Relaxed structures from a DFT study of these cases:
- W on Ga's site with added H near the interface of amorphous HfO2 on amorphous InGa3Zn2O8
- W on Ga's site near the interface of amorphous HfO2 on amorphous InGa3Zn2O8

They can include metastable forms and reference structures, such as a clean host or a free molecule. Learned potentials proposed many of the starting structures, and made any amorphous part.

A periodic cell (Ga29Hf40In10O160WZn20, charge +3), relaxed in HSE06:
260
Lattice="11 0 0 0 11 0 0 0 25.96" pbc="T T T"
O 6.182 8.449 0.006
Ga 0.781 4.984 0.092
O 0.552 1.384 0.494
Ga 1.773 9.44 0.594
O 4.333 10.961 0.636
O 4.476 5.816 0.751
O 0.421 8.199 0.849
Zn 4.778 1.862 0.917
O 10.16 5.956 0.903
O 3.367 8.485 0.966
In 9.755 2.487 1.122
O 7.681 10.031 1.21
Zn 7.262 0.898 1.612
O 1.734 5.696 1.55
O 7.199 5.917 1.698
Zn 7.057 8.05 1.745
In 9.756 9.926 1.678
Zn 2.574 3.844 1.871
Zn 5.669 4.59 1.87
O 0.952 10.384 2.048
O 3.129 1.953 2.071
O 6.198 2.666 2.098
Ga 4.509 9.784 2.086
Ga 1.372 1.302 2.219
Ga 0.454 6.908 2.256
O 9.044 8.011 2.381
O 9.346 0.861 2.54
O 0.703 3.121 2.461
Ga 8.899 5.645 2.491
In 3.446 6.775 2.48
O 8.94 3.762 2.584
O 5.782 0.123 2.887
O 5.266 8.132 2.86
O 3.999 4.64 3.036
O 1.677 7.893 3.256
Zn 7.462 3.017 3.535
O 10.553 5.851 3.488
O 3.356 10.274 3.461
Zn 4.086 1.121 3.64
Ga 1.575 9.732 3.78
Ga 0.151 4.146 3.89
O 1.15 0.786 4.154
O 8.192 6.147 4.308
Ga 6.682 10.703 4.386
In 8.932 8.094 4.466
O 10.226 9.715 4.518
In 10.005 0.849 4.58
O 3.689 6.707 4.652
Ga 3.436 4.406 4.754
Ga 5.447 7.846 4.751
O 7.031 8.964 4.773
O 1.622 4.597 4.947
O 10.221 2.982 5.031
O 6.559 3.671 5.05
O 7.968 0.822 5.149
O 3.6 2.365 5.059
Ga 7.197 5.267 5.526
O 1.665 9.259 5.612
O 5.528 0.362 5.709
Ga 2.704 7.81 5.767
In 1.956 1.407 6.016
O 6.069 6.591 5.954
O 4.391 8.627 6.142
Zn 5.156 2.868 6.211
O 3.97 4.497 6.537
O 9.845 7.759 6.498
Zn 10.978 9.564 6.479
O 10.987 0.61 6.704
Ga 10.461 3.358 6.788
Ga 7.155 0.632 6.876
Zn 1.746 5.044 6.885
Ga 4.631 10.245 6.872
O 10.585 5.193 7.066
Zn 4.618 6.23 7.111
O 3.066 0.115 7.325
O 1.266 3.041 7.269
O 8.069 5.103 7.288
O 2.357 6.857 7.366
O 6.404 2.205 7.552
W 9.3 6.498 7.637
O 8.528 10.646 7.77
O 9.333 2.462 7.879
O 6.083 10.37 8.037
O 7.795 7.499 8.201
Ga 9.963 0.71 8.29
O 0.439 9.68 8.542
In 7.712 3.427 8.786
Ga 7.568 9.308 8.765
Ga 2.215 10.288 8.763
O 4.527 6.385 9.02
Zn 5.436 1.445 9.111
Zn 1.76 2.694 9.053
O 3.821 2.783 9.182
O 10.122 6.631 9.21
Ga 2.642 7.127 9.298
O 3.39 8.957 9.342
Ga 4.191 4.535 9.683
O 1.868 0.717 9.822
O 6.152 4.492 9.834
O 2.387 5.312 9.788
O 9.895 0.879 10.139
O 7.097 1.887 10.13
In 6.341 6.607 10.109
Ga 10.811 8.887 10.111
O 8.989 9.214 10.142
O 6.411 8.8 10.26
O 4.626 0.385 10.428
O 8.866 4.037 10.55
O 1.234 7.743 10.527
Ga 4.713 9.594 10.616
Ga 9.527 5.746 10.838
O 1.269 2.981 10.87
Ga 8.274 0.84 11.067
In 3.308 1.823 11.134
O 8.138 6.819 11.112
Zn 0.566 0.527 11.193
Zn 7.185 3.42 11.606
O 3.762 3.993 11.557
Ga 1.867 4.693 11.551
O 10.966 5.16 11.745
Ga 7.932 8.75 11.662
O 5.191 6.61 11.853
O 0.212 9.625 11.868
In 10.237 3.057 12.117
O 7.635 10.58 12.21
O 4.458 9.213 12.342
O 8.327 2.014 12.532
Ga 1.155 7.947 12.472
Ga 4.836 5.044 12.62
O 2.12 6.266 12.81
O 2.887 0.894 12.891
O 0.049 1.29 12.887
O 6.27 4.045 13.1
Zn 5.716 7.983 13.212
O 10.581 7.322 13.325
O 7.615 8.149 13.335
O 1.437 3.723 13.35
Zn 10.443 10.396 13.491
Zn 3.452 10.126 13.621
O 9.778 4.098 13.886
Hf 0.262 5.471 13.913
O 2.096 8.552 14.04
Hf 7.434 0.771 14.145
Hf 1.693 1.931 14.137
O 4.282 5.203 14.391
Zn 8.939 7.424 14.542
Hf 3.18 6.906 14.739
O 8.967 10.66 14.728
O 5.765 1.968 14.804
O 4.93 7.898 14.966
Hf 5.68 3.946 15.147
O 0.558 10.757 15.066
O 6.135 10.554 15.254
O 8.508 2.098 15.368
O 1.662 5.662 15.389
O 3.144 2.449 15.504
O 3.267 10.559 15.483
O 10.059 5.923 15.608
O 7.291 4.995 15.663
O 0.521 2.151 15.77
Hf 9.107 4.062 15.868
Hf 10.002 0.837 16.107
Hf 4.626 0.875 16.168
O 7.979 7.872 16.154
Hf 1.569 9.431 16.185
Hf 6.184 8.823 16.432
O 2.727 7.676 16.606
O 10.996 8.078 16.712
O 5.371 4.008 17.126
O 10.957 4.095 17.059
Hf 0.664 6.172 17.099
Hf 1.872 2.983 17.171
O 10.126 10.375 17.499
O 5.993 1.238 17.618
O 5.504 7.205 17.599
Hf 9.137 8.489 17.748
O 8.455 4.268 17.785
O 4.914 9.78 17.813
O 3.518 1.834 17.884
O 9.582 1.84 17.875
Hf 6.85 5.602 17.857
O 7.48 9.671 17.896
O 2.159 10.084 17.905
O 2.169 4.826 18.021
Hf 3.696 8.096 18.443
O 1.091 1.804 18.588
O 8.25 6.84 18.704
Hf 5.276 2.827 18.834
Hf 10.096 3.646 18.938
O 10.767 5.755 18.935
O 1.676 7.52 18.996
Hf 6.426 10.954 19.187
Hf 10.094 0.429 19.252
Hf 2.691 0.496 19.326
O 6.153 4.715 19.509
O 10.137 8.424 19.545
O 3.846 6.429 19.644
O 6.92 2.096 19.823
Hf 1.794 5.634 19.927
O 4.641 0.957 19.993
O 3.317 9.429 20.079
O 8.363 10.817 20.075
O 0.796 10.783 20.167
O 8.921 4.529 20.346
O 4.168 3.461 20.438
O 0.762 3.913 20.367
O 9.931 2.071 20.457
Hf 9.459 6.523 20.467
Hf 0.957 8.78 20.491
O 6.124 9.759 20.862
O 2.38 1.571 21.159
Hf 4.721 5.351 21.183
Hf 7.54 3.339 21.262
O 0.402 6.812 21.287
O 8.046 7.71 21.335
Hf 0.602 2.297 21.546
O 2.664 5.654 21.755
Hf 8.057 9.661 21.753
Hf 4.389 9.091 21.869
O 10.237 9.502 21.895
Hf 4.215 2.033 21.997
O 6.602 4.97 22.028
O 5.245 7.211 22.005
O 2.277 8.494 22.119
O 6.209 2.223 22.532
O 4.281 0.007 22.552
O 9.099 5.793 22.573
O 8.689 2.824 22.889
O 4.197 3.994 22.897
Hf 7.171 6.752 22.949
Hf 1.627 6.843 23.052
O 0.555 3.463 23.178
O 0.411 0.97 23.28
O 6.964 8.823 23.366
O 8.616 10.753 23.449
Hf 10.607 10.195 23.684
Hf 9.697 4.334 23.776
O 0.361 8.298 23.984
O 4.156 8.956 24.034
O 3.163 1.772 24.066
Hf 7.108 2.312 24.405
O 3.036 6.352 24.438
O 0.243 5.864 24.46
O 5.725 6.015 24.488
Hf 3.924 10.903 24.567
O 6.11 0.407 24.73
Hf 1.267 2.153 24.734
Hf 4.121 4.532 24.748
O 8.318 7 24.767
O 8.03 4.111 24.939
Hf 7.43 9.926 25.051
O 1.92 10.463 25.061
Hf 10.147 7.449 25.348
O 5.427 3.104 25.431
Hf 4.545 7.504 25.372
O 10.673 3.552 25.535
O 9.582 9.519 25.457
O 2.337 3.834 25.666
Zn 7.258 5.654 25.757
O 8.243 1.508 25.924

A periodic cell (Ga29Hf40In10O160WZn20, charge +2, net moment 1 μB), relaxed in HSE06:
260
Lattice="11 0 0 0 11 0 0 0 25.96" pbc="T T T"
O 6.229 8.45 0.011
Ga 0.776 4.975 0.111
O 0.57 1.402 0.455
Ga 1.766 9.414 0.58
O 4.282 10.937 0.622
O 4.471 5.799 0.712
Zn 4.794 1.826 0.924
O 10.195 5.922 0.9
O 0.428 8.168 0.886
O 3.373 8.471 0.94
In 9.74 2.477 1.103
O 7.72 10.012 1.276
O 1.75 5.677 1.564
Zn 7.304 0.891 1.652
O 7.148 5.871 1.657
Zn 7.046 8.017 1.777
Zn 2.575 3.828 1.908
Zn 5.675 4.557 1.908
In 9.76 9.855 1.861
O 0.979 10.402 1.981
O 3.138 1.946 2.051
O 6.24 2.625 2.05
Ga 4.456 9.785 2.105
Ga 1.379 1.298 2.188
Ga 0.472 6.878 2.285
O 0.707 3.127 2.447
O 8.987 7.859 2.362
O 9.311 0.92 2.529
O 8.954 3.794 2.548
Ga 8.871 5.696 2.472
In 3.453 6.772 2.458
O 5.74 0.098 2.872
O 5.231 8.116 2.861
O 4.006 4.642 3.021
O 1.702 7.889 3.244
Zn 7.497 3.029 3.509
O 10.539 5.865 3.52
O 3.289 10.261 3.464
Zn 4.042 1.095 3.662
Ga 1.462 9.725 3.766
Ga 0.144 4.147 3.888
O 1.127 0.794 4.106
O 10.264 9.682 4.058
O 8.081 6.153 4.194
Ga 6.696 10.684 4.345
In 9.019 7.991 4.53
In 10.014 0.828 4.568
O 3.62 6.634 4.646
Ga 5.507 7.88 4.733
O 7.095 8.953 4.702
Ga 3.429 4.588 4.761
O 6.426 3.712 4.892
O 3.553 2.344 5.049
O 10.228 2.998 5.04
O 1.604 4.596 4.971
O 7.979 0.811 5.104
Ga 7.146 5.273 5.445
O 1.557 9.206 5.601
O 5.551 0.333 5.676
Ga 2.69 7.821 5.72
O 6.011 6.599 5.923
In 1.916 1.403 5.982
O 4.362 8.682 6.014
Zn 5.108 2.875 6.113
O 9.75 7.812 6.52
O 10.953 0.476 6.586
O 3.939 4.514 6.558
Zn 10.974 9.355 6.676
Ga 7.155 0.639 6.835
Ga 10.448 3.434 6.792
Zn 1.778 5.062 6.922
Ga 4.628 10.249 6.851
O 8.044 5.024 7.025
Zn 4.611 6.254 7.141
O 10.692 5.248 7.172
O 3.068 0.14 7.3
O 1.236 2.988 7.281
O 2.469 6.901 7.374
O 6.363 2.226 7.452
O 8.514 10.658 7.73
O 9.322 2.438 7.795
W 9.286 6.369 7.814
O 6.07 10.378 8.028
Ga 9.986 0.707 8.192
O 7.729 7.455 8.368
In 7.677 3.531 8.575
O 0.497 9.811 8.584
Ga 7.577 9.319 8.759
Ga 2.278 10.348 8.784
Zn 5.476 1.46 9.046
Zn 1.798 2.699 9.047
O 4.635 6.405 9.074
O 3.872 2.863 9.194
O 8.949 5.076 9.325
Ga 2.73 7.215 9.311
O 10.323 7.215 9.261
O 3.517 9.039 9.26
Ga 4.237 4.617 9.715
O 2.411 5.404 9.765
O 1.991 0.752 9.899
O 10.059 0.963 10.031
O 7.19 1.952 9.954
O 6.223 4.486 9.975
Ga 10.795 8.873 10.036
In 6.541 6.63 10.112
O 8.946 9.478 10.159
O 6.437 8.876 10.329
O 4.747 0.472 10.464
O 1.458 7.946 10.578
Ga 4.754 9.671 10.604
Ga 9.709 6.09 10.685
Ga 8.433 0.997 10.927
O 1.341 3.068 10.862
In 3.401 1.921 11.118
Zn 0.606 0.472 11.179
O 8.264 6.976 11.281
Zn 6.983 3.342 11.515
Ga 1.9 4.808 11.514
O 3.771 4.115 11.558
Ga 7.937 8.932 11.647
O 10.911 5.178 11.68
O 0.12 9.622 11.847
O 5.409 6.578 11.901
O 8.623 2.465 12.051
In 10.553 3.057 12.206
O 7.686 10.921 12.228
O 4.415 9.235 12.317
Ga 1.183 8.04 12.462
Ga 4.95 5.034 12.647
O 2.078 6.311 12.803
O 3.117 1.061 12.916
O 0.256 1.214 12.957
O 6.09 3.707 13.148
Zn 5.723 8.033 13.175
O 1.421 3.757 13.343
O 10.597 7.391 13.345
O 7.59 8.469 13.357
Zn 10.395 10.419 13.475
Zn 3.448 10.206 13.585
O 9.829 4.085 13.915
Hf 0.218 5.522 13.903
O 2.128 8.61 14.036
Hf 7.341 0.682 14.194
Hf 1.919 2.008 14.192
O 4.277 5.251 14.355
Zn 8.971 7.644 14.466
Hf 3.157 6.912 14.704
O 8.888 10.638 14.749
O 4.924 7.889 14.93
O 5.705 1.806 14.99
Hf 5.357 3.763 15.24
O 6.139 10.424 15.243
O 0.316 10.498 15.155
O 8.52 2.076 15.276
O 1.62 5.706 15.353
O 3.02 10.878 15.357
O 3.222 2.867 15.513
O 9.998 5.928 15.601
O 7.082 4.858 15.657
O 0.716 1.929 15.808
Hf 8.949 4.092 15.769
Hf 9.991 0.815 16.087
O 8.026 7.875 16.127
Hf 1.544 9.396 16.186
Hf 4.684 0.563 16.338
Hf 6.182 8.68 16.408
O 2.723 7.668 16.586
O 10.978 8.061 16.79
O 10.943 4.018 16.979
Hf 0.575 6.116 17.056
Hf 1.882 2.976 17.2
O 5.293 3.975 17.231
O 4.736 9.75 17.465
O 9.958 10.375 17.534
O 5.485 7.157 17.61
O 6.041 1.161 17.717
O 8.442 4.26 17.736
Hf 9.083 8.472 17.796
O 3.515 1.744 17.852
O 9.599 1.838 17.852
Hf 6.8 5.51 17.868
O 2.115 10.104 17.897
O 2.117 4.838 18.002
O 7.341 9.565 18.004
Hf 3.655 8.057 18.434
O 1.087 1.783 18.645
O 8.198 6.795 18.701
Hf 5.27 2.765 18.888
Hf 10.088 3.631 18.889
O 10.742 5.741 18.906
O 1.683 7.551 19.055
Hf 10.169 0.456 19.236
Hf 6.559 0.002 19.335
Hf 2.697 0.466 19.353
O 6.17 4.643 19.553
O 3.835 6.372 19.617
O 10.09 8.386 19.582
O 6.965 2.07 19.866
Hf 1.777 5.642 19.921
O 4.664 0.943 20.012
O 3.487 9.432 20.009
O 8.461 10.812 20.131
O 0.822 10.733 20.182
O 0.753 3.918 20.341
O 8.899 4.497 20.288
O 9.935 2.077 20.446
O 4.149 3.439 20.454
Hf 9.423 6.479 20.458
Hf 0.869 8.745 20.55
O 6.201 9.809 20.968
O 2.372 1.569 21.161
Hf 4.702 5.336 21.203
Hf 7.548 3.357 21.288
O 0.372 6.771 21.301
O 8.063 7.705 21.348
Hf 0.595 2.322 21.543
O 2.656 5.646 21.745
Hf 8.139 9.648 21.831
Hf 4.411 9.089 21.858
Hf 4.194 2.034 22.041
O 6.58 4.962 22.049
O 5.266 7.218 21.978
O 10.29 9.468 21.97
O 2.294 8.473 22.071
O 4.249 -0.001 22.545
O 6.197 2.213 22.529
O 9.071 5.728 22.505
O 8.689 2.829 22.895
O 4.182 4.002 22.912
Hf 7.192 6.738 22.954
Hf 1.637 6.829 23.068
O 0.528 3.492 23.162
O 0.417 0.985 23.274
O 7.088 8.795 23.444
O 8.675 10.774 23.493
Hf 9.674 4.355 23.807
Hf 10.676 10.195 23.771
O 0.4 8.276 24.02
O 4.191 8.944 24.015
O 3.154 1.759 24.06
Hf 7.098 2.274 24.405
O 3.059 6.37 24.42
O 0.255 5.851 24.455
O 5.739 6.021 24.469
Hf 3.901 10.881 24.562
O 6.084 0.383 24.723
Hf 1.257 2.192 24.718
O 8.394 6.832 24.732
Hf 4.127 4.538 24.781
O 8.026 4.04 24.974
O 1.879 10.396 25.005
Hf 7.479 9.973 25.118
O 5.416 3.08 25.412
Hf 10.161 7.435 25.381
Hf 4.586 7.51 25.374
O 10.666 3.549 25.529
O 9.598 9.479 25.486
O 2.333 3.848 25.645
Zn 7.236 5.595 25.748
O 8.244 1.411 25.88

A periodic cell (Ga29Hf40In10O160WZn20, charge +2, net moment 1 μB), relaxed in HSE06:
260
Lattice="11 0 0 0 11 0 0 0 25.96" pbc="T T T"
O 6.185 8.465 0.011
Ga 0.772 4.982 0.086
O 0.564 1.399 0.458
Ga 1.753 9.434 0.577
O 4.292 10.944 0.64
O 4.463 5.8 0.737
Zn 4.804 1.829 0.935
O 10.2 5.943 0.888
O 0.354 8.239 0.922
O 3.343 8.47 0.943
In 9.75 2.486 1.103
O 7.723 10.009 1.261
O 1.753 5.694 1.534
Zn 7.312 0.886 1.664
O 7.147 5.848 1.694
Zn 7.004 8.02 1.758
In 9.758 9.853 1.827
Zn 2.569 3.841 1.866
Zn 5.651 4.553 1.877
O 1.001 10.425 2.001
O 3.142 1.955 2.075
O 6.235 2.638 2.093
Ga 4.463 9.769 2.1
Ga 1.383 1.308 2.19
Ga 0.482 6.881 2.267
O 0.7 3.115 2.426
O 8.915 7.826 2.363
O 9.3 0.924 2.53
Ga 8.873 5.726 2.499
In 3.454 6.757 2.488
O 8.998 3.819 2.572
O 5.236 8.114 2.845
O 5.757 0.093 2.886
O 3.998 4.618 3.038
O 1.7 7.885 3.244
Zn 7.504 3.098 3.502
O 10.555 5.872 3.499
O 3.312 10.243 3.482
Zn 4.059 1.072 3.654
Ga 0.08 4.125 3.848
Ga 1.484 9.725 3.753
O 10.227 9.68 4.025
O 1.122 0.787 4.146
O 8.177 6.096 4.341
Ga 6.664 10.666 4.384
In 8.941 8.044 4.477
In 9.996 0.812 4.56
O 3.687 6.718 4.648
Ga 3.406 4.296 4.737
O 7.022 8.923 4.734
Ga 5.438 7.814 4.752
O 1.603 4.545 4.878
O 10.193 2.953 5.018
O 6.569 3.642 5.038
O 3.573 2.315 5.061
O 7.998 0.692 5.188
Ga 7.195 5.236 5.584
O 1.539 9.22 5.585
O 5.522 0.378 5.692
Ga 2.688 7.847 5.716
In 1.893 1.389 6.02
O 6.04 6.563 5.965
O 4.362 8.67 6.084
Zn 5.162 2.837 6.188
O 3.953 4.45 6.504
O 9.717 7.928 6.471
O 10.921 0.482 6.676
Zn 10.993 9.447 6.682
Ga 10.411 3.445 6.758
Zn 1.664 5.118 6.776
Ga 7.144 0.614 6.889
O 10.656 5.263 6.942
Ga 4.615 10.263 6.854
Zn 4.55 6.195 7.073
O 1.211 3.007 7.247
O 3.031 0.096 7.31
O 8.099 5.04 7.283
O 2.39 6.88 7.337
O 6.406 2.2 7.549
W 9.305 6.521 7.665
O 9.352 2.486 7.876
O 8.493 10.69 7.862
O 6.05 10.376 8.028
Ga 9.948 0.753 8.284
O 7.695 7.515 8.274
O 0.498 9.659 8.614
In 7.715 3.448 8.771
Ga 7.561 9.305 8.772
Ga 2.256 10.307 8.809
Zn 1.761 2.771 9.032
O 4.529 6.382 8.996
Zn 5.448 1.447 9.11
O 3.826 2.809 9.18
O 10.123 6.572 9.235
Ga 2.659 7.134 9.288
O 3.411 8.959 9.366
Ga 4.212 4.561 9.682
O 1.879 0.753 9.828
O 6.17 4.508 9.842
O 2.39 5.329 9.787
In 6.401 6.645 10
O 9.912 0.902 10.145
O 7.105 1.9 10.129
Ga 10.826 8.881 10.16
O 9.018 9.21 10.181
O 6.428 8.85 10.3
O 4.615 0.396 10.421
O 8.879 4.029 10.568
O 1.251 7.739 10.554
Ga 4.729 9.607 10.638
O 1.279 3.014 10.867
Ga 9.519 5.748 10.853
Ga 8.281 0.848 11.061
In 3.314 1.859 11.115
Zn 0.576 0.552 11.194
O 8.132 6.814 11.164
Ga 1.88 4.73 11.547
Zn 7.196 3.432 11.599
O 3.777 4.03 11.554
Ga 7.935 8.748 11.674
O 10.973 5.18 11.763
O 5.246 6.636 11.796
O 0.258 9.653 11.89
In 10.252 3.064 12.107
O 7.643 10.599 12.22
O 4.445 9.223 12.36
O 8.35 2.02 12.534
Ga 1.18 7.97 12.489
Ga 4.887 5.083 12.584
O 2.134 6.296 12.822
O 2.944 0.947 12.9
O 0.102 1.316 12.908
O 6.272 4.035 13.103
Zn 5.719 7.98 13.196
O 10.599 7.354 13.347
O 1.476 3.769 13.352
O 7.613 8.188 13.362
Zn 10.457 10.416 13.492
Zn 3.464 10.16 13.633
O 9.808 4.095 13.891
Hf 0.268 5.492 13.913
Hf 7.453 0.777 14.134
Hf 1.757 1.995 14.128
O 2.115 8.572 14.064
O 4.296 5.235 14.353
Zn 8.952 7.462 14.544
Hf 3.19 6.916 14.739
O 8.972 10.666 14.731
O 5.793 1.969 14.806
O 4.94 7.911 14.963
Hf 5.639 3.942 15.141
O 0.523 10.699 15.094
O 6.142 10.56 15.264
O 8.543 2.103 15.363
O 1.668 5.675 15.39
O 3.213 2.526 15.502
O 3.252 10.612 15.488
O 10.055 5.934 15.607
O 7.264 4.987 15.658
O 0.602 2.102 15.78
Hf 9.087 4.077 15.851
Hf 10.024 0.836 16.107
Hf 4.654 0.883 16.171
O 7.986 7.877 16.163
Hf 1.58 9.422 16.189
Hf 6.188 8.823 16.434
O 2.744 7.676 16.616
O 0.002 8.077 16.734
O 10.959 4.081 17.036
O 5.37 4.003 17.133
Hf 0.657 6.165 17.096
Hf 1.895 2.986 17.179
O 10.1 10.376 17.51
O 6.007 1.232 17.631
O 5.507 7.201 17.599
O 8.457 4.271 17.775
Hf 9.136 8.487 17.761
O 4.913 9.775 17.814
O 3.527 1.826 17.88
O 9.599 1.84 17.875
Hf 6.844 5.595 17.856
O 7.473 9.66 17.919
O 2.159 10.085 17.914
O 2.165 4.833 18.023
Hf 3.699 8.096 18.45
O 1.107 1.814 18.601
O 8.244 6.836 18.709
Hf 5.282 2.823 18.843
Hf 10.1 3.646 18.927
O 10.764 5.755 18.928
O 1.679 7.528 19.013
Hf 6.431 10.95 19.208
Hf 10.09 0.429 19.258
Hf 2.693 0.496 19.33
O 6.157 4.709 19.512
O 3.849 6.425 19.648
O 10.133 8.426 19.56
O 6.927 2.091 19.829
Hf 1.792 5.641 19.933
O 4.643 0.955 19.995
O 3.323 9.432 20.085
O 8.369 10.816 20.095
O 0.791 10.784 20.174
O 8.919 4.526 20.333
O 4.173 3.46 20.444
O 0.761 3.917 20.361
O 9.929 2.076 20.451
Hf 9.451 6.521 20.471
Hf 0.951 8.782 20.507
O 6.132 9.767 20.893
O 2.381 1.575 21.159
Hf 4.72 5.351 21.195
Hf 7.542 3.343 21.264
O 0.399 6.808 21.29
O 8.048 7.716 21.341
Hf 0.598 2.298 21.54
O 2.664 5.655 21.757
Hf 8.074 9.666 21.785
Hf 4.385 9.091 21.874
O 10.247 9.491 21.932
Hf 4.212 2.035 22.011
O 6.601 4.97 22.032
O 5.253 7.217 22.008
O 2.272 8.493 22.125
O 6.208 2.216 22.528
O 4.271 0.006 22.553
O 9.092 5.787 22.552
O 8.69 2.827 22.88
O 4.199 3.997 22.905
Hf 7.18 6.752 22.959
Hf 1.622 6.839 23.064
O 0.545 3.477 23.158
O 0.406 0.977 23.27
O 7.019 8.816 23.408
O 8.626 10.779 23.466
Hf 10.623 10.196 23.723
Hf 9.688 4.342 23.776
O 0.379 8.293 24.023
O 4.169 8.951 24.029
O 3.161 1.767 24.061
Hf 7.105 2.292 24.406
O 0.239 5.863 24.447
O 3.042 6.358 24.431
O 5.728 6.017 24.487
Hf 3.911 10.896 24.57
O 6.09 0.4 24.742
Hf 1.261 2.171 24.715
Hf 4.125 4.532 24.764
O 8.337 6.929 24.77
O 8.027 4.08 24.942
O 1.897 10.431 25.022
Hf 7.454 9.952 25.094
O 5.424 3.094 25.436
Hf 10.139 7.447 25.372
Hf 4.55 7.505 25.378
O 10.665 3.551 25.515
O 9.571 9.499 25.46
O 2.331 3.84 25.651
Zn 7.244 5.615 25.764
O 8.24 1.466 25.904
